Relaxed surfaces of ZnBi2Cs2In (P3m1)

Miller indices refer to the conventional cell with roughly a = 4.8 Å, c = 11.4 Å. A slab's termination, or an adsorbate's site, needn't be the most stable one. Unless it was free, the lattice is the bulk crystal's, which may come from another functional.

A (0001) slab (4 Bi, 4 Cs, 2 In and 2 Zn atoms), relaxed in r2SCAN+rVV10 with the first 4 atoms held:
12
Lattice="4.753 0 0 0 8.2324 0 0 0 28.819" pbc="T T F"
Cs 0 0 14.105
Cs 2.377 4.116 14.105
Bi 0 2.744 16.913
Bi 2.377 6.86 16.913
Cs 0 8.181 8.516
Bi 2.377 1.386 11.106
Zn 0 2.775 11.076
Bi 0 5.476 11.165
Zn 2.377 6.83 11.213
In 2.377 1.298 17.345
In 0 5.853 18.442
Cs 2.377 3.735 20.194
